Relaxed surfaces of Zn3Cd2O5 (Pna21)

Miller indices refer to the conventional cell with roughly a = 5.9 Å, b = 17.0 Å, c = 5.4 Å. A slab's termination, or an adsorbate's site, needn't be the most stable one. Unless it was free, the lattice is the bulk crystal's, which may come from another functional.

A (100) slab (16 Cd, 40 O and 24 Zn atoms), relaxed in r2SCAN:
80
Lattice="5.3713 0 0 0 17.0226 0 0 0 24.3393" pbc="T T F"
O 2.215 4.989 7.233
O 2.001 8.591 7.247
O 2.241 15.506 7.191
Cd 0.123 5.108 7.396
O 1.994 11.779 7.393
O 1.976 1.697 7.531
Cd 0.163 15.389 7.485
Zn 0.209 8.605 7.675
Zn 0.184 11.829 7.742
Zn 0.152 1.677 7.768
Zn 2.665 3.371 8.147
Zn 2.692 10.152 8.104
Cd 2.686 13.641 8.136
Zn 2.679 0.052 8.212
O 4.635 3.303 8.152
Cd 2.679 6.824 8.238
O 4.663 10.202 8.175
O 4.884 13.508 8.348
O 4.65 0.105 8.397
O 4.888 6.958 8.367
O 2.178 3.526 10.13
O 2.186 10.029 10.092
O 1.96 16.906 10.112
Cd 5.341 3.396 10.274
Zn 0.005 6.848 10.315
Cd 5.353 10.163 10.335
Zn 0.013 13.674 10.294
O 1.967 13.757 10.279
Zn 0.002 16.962 10.274
O 1.964 6.807 10.39
O 4.647 15.321 11.045
Zn 2.661 5.132 11.133
O 4.629 5.246 11.113
Cd 2.642 11.892 11.141
Zn 2.668 15.373 11.101
Cd 2.636 1.662 11.182
Zn 2.661 8.463 11.175
O 4.867 1.526 11.312
O 4.636 8.368 11.316
O 4.859 12.062 11.281
O 1.951 8.654 13.024
O 2.181 15.496 13.028
O 2.173 4.96 13.058
Zn 5.354 1.65 13.238
Cd 5.328 5.131 13.199
Zn 5.347 8.559 13.164
O 1.943 11.777 13.226
Zn 5.347 11.891 13.207
Cd 5.322 15.361 13.157
O 1.961 1.702 13.294
O 4.65 10.215 13.949
Zn 2.698 3.349 14.046
Cd 2.667 6.86 14.005
Zn 2.69 10.174 14.024
Zn 2.687 0.061 14.065
O 4.653 3.266 14.061
Cd 2.656 13.627 14.066
O 4.646 0.116 14.227
O 4.872 6.993 14.247
O 4.863 13.497 14.209
O 1.964 16.918 15.942
O 2.198 3.515 15.991
O 2.203 10.065 15.973
Cd 5.364 10.198 16.101
Zn 5.364 16.971 16.127
Cd 0.001 3.382 16.203
O 1.978 6.821 16.165
Zn 0.007 6.871 16.236
O 1.949 13.72 16.188
Zn 5.351 13.651 16.192
Zn 2.869 5.193 16.597
Zn 2.837 15.346 16.572
Zn 2.895 8.417 16.665
O 4.662 15.326 16.809
Cd 2.849 1.634 16.854
O 4.68 5.244 16.947
Cd 2.808 11.915 16.943
O 4.927 1.516 17.149
O 4.687 8.432 17.092
O 4.901 12.033 17.106

A (010) slab (8 Cd, 20 O and 12 Zn atoms), relaxed in r2SCAN with the first 16 atoms held:
40
Lattice="5.3713 0 0 0 5.8572 0 0 0 30.0081" pbc="T T F"
O 2.213 0.904 12.293
Zn 2.704 4.85 12.436
Cd 5.364 0.959 12.454
O 4.67 4.745 12.537
O 1.994 4.082 14.107
Cd 2.678 1.995 14.156
Zn 0.021 3.96 14.172
O 4.906 2.051 14.307
O 4.683 4.977 15.701
Zn 2.706 4.91 15.751
Zn 0.02 0.947 15.874
O 1.997 0.881 15.923
O 2.22 3.806 17.317
O 4.679 1.775 17.517
Zn 2.707 1.898 17.452
Cd 5.364 3.862 17.468
O 1.998 3.867 7.208
O 4.669 2.008 7.409
Zn 0.18 3.651 7.518
Zn 2.843 2.258 7.623
O 4.912 4.941 8.826
Zn 0.02 0.982 8.884
Cd 2.699 4.991 8.922
O 1.986 1.19 9.002
O 4.677 1.785 10.556
Zn 2.716 1.935 10.697
Cd 0.01 3.855 10.691
O 2.231 3.849 10.805
O 1.99 1.139 19.103
Cd 2.679 4.925 19.143
Zn 0.026 1.008 19.187
O 4.897 4.953 19.325
O 4.907 2.016 20.818
Cd 2.698 2.028 20.996
Zn 0.001 3.923 20.969
O 1.961 4.073 21.039
Zn 2.845 5.093 22.397
Cd 0.118 0.793 22.554
O 4.657 4.704 22.587
O 2.211 0.948 22.814

A (110) slab (16 Cd, 40 O and 24 Zn atoms), relaxed in r2SCAN with the first 32 atoms held:
80
Lattice="5.3713 0 0 0 18.0021 0 0 0 24.9071" pbc="T T F"
O 2.213 7.873 10.64
Cd 5.364 8.044 10.639
Zn 0.018 17.043 10.69
O 1.984 17.173 10.757
O 4.679 0.871 10.873
Zn 2.707 0.972 10.968
Cd 2.678 9.99 11.065
O 4.906 10.151 11.069
O 2.22 13.569 11.749
Cd 5.364 13.73 11.753
Zn 0.021 4.745 11.85
O 1.994 4.846 11.945
O 4.67 6.546 12.061
Zn 2.704 6.676 12.128
Cd 2.679 15.676 12.179
O 4.899 15.846 12.178
O 2.22 1.721 12.729
Cd 5.364 1.596 12.83
Zn 0.021 10.644 12.917
O 1.994 10.623 13.055
Zn 2.706 3.561 13.263
O 4.683 3.63 13.309
Zn 2.706 12.446 13.303
O 4.683 12.421 13.382
O 2.213 7.433 13.888
Cd 5.364 7.299 13.993
Zn 0.018 16.332 14.032
O 4.67 9.354 14.192
O 1.984 16.271 14.164
Zn 2.704 9.293 14.325
Cd 2.679 0.324 14.364
O 4.899 0.19 14.468
O 2.233 17.837 7.209
O 1.962 8.716 7.54
Cd 0.141 17.939 7.467
Zn 0.124 8.9 7.702
O 4.674 1.846 7.795
O 4.646 10.555 7.86
Zn 2.864 1.424 7.978
Zn 2.812 10.305 8.026
O 2.186 5.504 8.369
Cd 0.072 5.441 8.505
O 4.641 7.43 8.607
O 1.972 14.364 8.596
Zn 2.663 7.326 8.706
Cd 2.671 16.362 8.743
Zn 0.14 14.53 8.826
O 4.894 16.34 8.871
O 1.976 11.314 9.449
O 1.979 2.118 9.536
Zn 0.007 11.308 9.488
Zn 0.009 2.208 9.569
Zn 2.677 13.108 9.845
O 4.651 13.118 9.763
Cd 2.682 4.166 9.962
O 4.9 4.038 10.075
O 1.982 13.213 14.963
O 1.976 3.928 15.064
Zn 0.013 13.148 15.07
Zn 0 4.004 15.157
O 4.666 14.976 15.261
Cd 2.688 5.945 15.499
Zn 2.708 14.983 15.453
O 4.9 5.874 15.615
Zn 2.837 2.669 16.211
O 2.208 9.844 16.201
Zn 5.36 0.906 16.339
Cd 5.355 10.034 16.251
O 1.967 0.995 16.378
O 4.676 2.706 16.383
Cd 2.809 11.927 16.476
O 4.918 12.109 16.633
Zn 0.148 6.921 17.124
Cd 0.127 15.621 17.162
Zn 2.835 8.388 17.314
O 2.239 15.362 17.307
O 1.983 6.737 17.382
O 4.667 8.5 17.613
Cd 2.79 17.402 17.579
O 4.901 17.593 17.683

A (120) slab (24 Cd, 60 O and 36 Zn atoms), relaxed in r2SCAN:
120
Lattice="5.3713 0 0 0 20.6639 0 0 0 28.5945" pbc="T T F"
O 4.916 15.119 7.154
O 2.211 12.852 7.387
Cd 2.823 14.884 7.407
Cd 0.099 13.094 7.466
O 1.997 7.053 7.871
Cd 2.79 9.013 7.913
O 4.904 9.07 7.866
Zn 0.18 7.334 8.188
Cd 2.773 3.153 8.273
O 4.884 3.224 8.291
O 1.963 1.215 8.449
Zn 0.136 1.5 8.7
Zn 5.361 16.209 8.695
O 1.966 16.186 8.931
O 4.661 17.988 8.866
O 4.651 11.994 9.122
Zn 2.686 12.124 9.121
Zn 2.828 17.882 9.112
Zn 0.015 10.21 9.366
O 4.677 6.248 9.519
Zn 2.702 6.326 9.523
O 1.986 10.319 9.469
Zn 0.021 4.426 9.73
O 1.989 4.528 9.765
Zn 2.692 0.369 10.016
O 4.666 0.365 9.997
Zn 0.005 19.192 10.17
O 1.977 19.204 10.185
O 4.643 15.272 10.344
O 2.188 13.33 10.64
Zn 2.686 15.222 10.558
Cd 5.334 13.257 10.782
O 2.212 7.509 11.073
Zn 2.694 9.432 11.093
O 4.672 9.528 11.1
Cd 5.355 7.446 11.263
O 4.893 3.671 11.518
Cd 2.67 3.504 11.578
O 2.205 1.351 11.708
Cd 5.348 1.517 11.767
O 4.886 18.57 12.027
Cd 5.332 16.418 12.066
Cd 2.666 18.419 12.142
O 2.187 16.256 12.16
Cd 2.654 12.421 12.598
O 1.978 10.332 12.688
Zn 0 10.426 12.704
O 4.885 12.342 12.729
Cd 2.658 6.648 13.05
Zn 5.37 4.619 13.177
O 4.879 6.531 13.197
O 1.963 4.602 13.325
Zn 2.672 0.719 13.52
O 4.644 0.693 13.66
Zn 5.361 19.522 13.679
O 1.959 19.571 13.844
O 4.655 15.366 13.873
Zn 2.688 15.496 13.913
Zn 0.001 13.577 14.192
O 4.662 9.552 14.331
O 1.977 13.691 14.263
Zn 2.687 9.667 14.403
Zn 0.002 7.748 14.682
O 1.969 7.878 14.721
O 4.645 3.672 14.75
O 1.958 1.887 14.934
Zn 2.675 3.722 14.915
Zn 5.358 1.86 15.075
O 4.649 18.641 15.27
O 2.193 16.712 15.398
Zn 2.685 18.625 15.417
Cd 5.344 16.595 15.544
O 2.2 10.901 15.866
Zn 2.685 12.818 15.89
O 4.664 12.911 15.906
Cd 5.34 10.822 15.997
O 4.873 6.987 16.434
Cd 5.351 4.825 16.453
Cd 2.646 6.825 16.528
O 2.2 4.674 16.568
Cd 2.662 1.063 16.827
O 4.891 1.229 16.886
Cd 5.356 19.739 17.017
O 2.208 19.572 17.077
Cd 2.669 15.797 17.332
O 1.987 13.715 17.495
Zn 0.009 13.811 17.501
O 4.898 15.735 17.522
Cd 2.649 9.986 17.812
Zn 0 8.021 18.037
O 4.873 9.914 17.954
O 1.958 7.972 18.25
O 4.663 4.039 18.41
Zn 2.691 4.051 18.424
Zn 0.006 2.21 18.579
O 1.98 2.215 18.597
O 4.675 18.715 18.829
Zn 2.706 18.817 18.865
O 4.672 12.925 19.126
Zn 0.017 16.917 19.072
O 1.992 16.995 19.076
Zn 2.7 13.034 19.228
Zn 0.142 5.362 19.482
Zn 0.001 11.119 19.474
O 1.965 11.25 19.472
O 1.976 5.256 19.729
O 4.652 7.058 19.664
Zn 2.821 1.08 19.895
Zn 2.675 7.034 19.899
O 4.649 1.365 20.146
O 2.199 20.019 20.303
Cd 0.087 20.09 20.322
Zn 2.866 15.91 20.406
Cd 0.104 14.23 20.682
O 2.219 14.173 20.729
O 4.682 16.191 20.724
Cd 2.785 10.149 21.128
Cd 0.137 8.359 21.188
O 4.897 10.392 21.207
O 2.23 8.125 21.441

A (130) slab (24 Cd, 60 O and 36 Zn atoms), relaxed in r2SCAN:
120
Lattice="5.3713 0 0 0 24.465 0 0 0 27.1929" pbc="T T F"
Cd 2.809 0.885 7.317
O 4.912 0.972 7.299
O 4.684 4.217 7.94
O 1.973 23.52 7.923
O 4.911 16.75 7.975
Zn 0.145 23.855 8.105
Zn 2.866 4.257 8.284
Cd 2.82 16.573 8.273
Zn 0.009 2.507 8.403
O 1.986 2.585 8.421
O 2.207 14.571 8.618
Cd 0.095 14.811 8.637
O 4.682 7.819 8.823
O 4.656 19.874 9.121
O 2.205 5.814 9.186
Cd 5.367 5.824 9.168
Zn 2.879 7.611 9.169
Zn 5.356 18.098 9.293
Zn 2.826 19.81 9.396
O 1.956 18.117 9.543
Zn 2.694 23.03 9.637
O 4.665 23.038 9.613
Cd 2.788 10.947 9.93
O 4.897 10.923 9.869
Zn 5.364 9.071 10.098
O 1.976 8.95 10.178
Zn 0.002 21.289 10.19
O 1.971 21.298 10.213
O 4.886 2.094 10.342
Cd 2.668 1.923 10.445
O 4.643 14.07 10.48
Zn 2.681 14.22 10.465
Cd 5.341 0.075 11.097
Zn 0.002 12.354 11.053
O 1.967 12.517 11.144
O 4.633 17.509 11.095
O 2.195 24.344 11.074
Cd 2.687 5.334 11.337
Zn 2.678 17.508 11.332
O 4.897 5.292 11.36
Zn 5.355 3.415 11.725
O 2.182 15.663 11.75
O 1.953 3.381 11.897
O 4.653 8.493 11.928
Cd 5.331 15.604 11.882
Zn 2.691 8.614 12.039
O 4.879 21.064 12.134
Cd 2.66 20.934 12.292
Zn 5.359 6.78 12.575
O 1.959 6.916 12.634
Cd 5.33 18.955 12.561
O 2.182 18.819 12.721
Zn 2.686 12.004 12.917
O 4.654 12.075 12.891
Zn 2.662 24.111 12.979
O 4.632 24.13 13.115
O 2.191 10.106 13.208
Cd 5.329 10.032 13.324
O 4.638 2.82 13.483
Zn 5.355 22.353 13.541
Zn 2.67 2.888 13.652
O 1.953 22.422 13.71
Cd 2.644 15.209 13.869
O 4.876 15.136 13.985
O 1.946 1.111 14.078
Zn 5.348 1.13 14.214
Zn 0 13.238 14.276
O 1.969 13.167 14.302
O 4.868 6.422 14.472
Cd 2.645 6.287 14.632
O 4.645 18.325 14.559
Zn 2.673 18.461 14.618
Cd 5.345 4.307 14.901
O 2.194 4.177 15.059
Zn 0.006 16.627 15.154
Cd 2.645 9.637 15.31
O 1.968 16.749 15.265
O 4.639 21.861 15.295
O 4.868 9.578 15.443
Zn 2.67 21.826 15.468
O 2.211 19.949 15.833
Zn 5.363 7.734 15.86
Cd 0.002 19.907 15.856
O 4.652 12.724 16.049
Cd 2.655 0.701 16.096
O 4.881 0.898 16.119
O 1.948 7.732 16.098
Zn 2.687 12.887 16.14
Zn 5.367 11.021 16.728
O 1.957 11.171 16.713
Cd 5.353 23.319 16.748
O 2.201 23.148 16.851
O 4.657 3.944 16.98
Zn 2.688 3.953 17.003
O 4.661 16.292 17.015
Zn 2.678 16.171 17.095
Cd 0.102 14.294 17.263
O 2.212 14.318 17.324
Zn 0.009 2.212 17.556
O 1.979 2.203 17.58
O 4.642 7.124 17.65
Zn 0.141 5.432 17.797
Zn 2.671 7.143 17.9
Zn 0.193 17.63 18.024
Cd 2.681 19.417 18.025
O 4.89 19.428 18.007
O 1.97 5.367 18.072
O 1.997 17.423 18.37
Cd 2.781 10.43 18.555
O 4.893 10.67 18.575
Zn 2.695 22.735 18.79
O 4.672 22.656 18.772
Cd 0.134 8.668 18.919
Zn 0.181 20.985 18.908
Zn 2.831 1.386 19.088
O 2.226 8.492 19.218
O 4.658 1.721 19.27
O 1.998 21.025 19.253
O 2.226 24.269 19.894
Cd 0.123 24.356 19.876
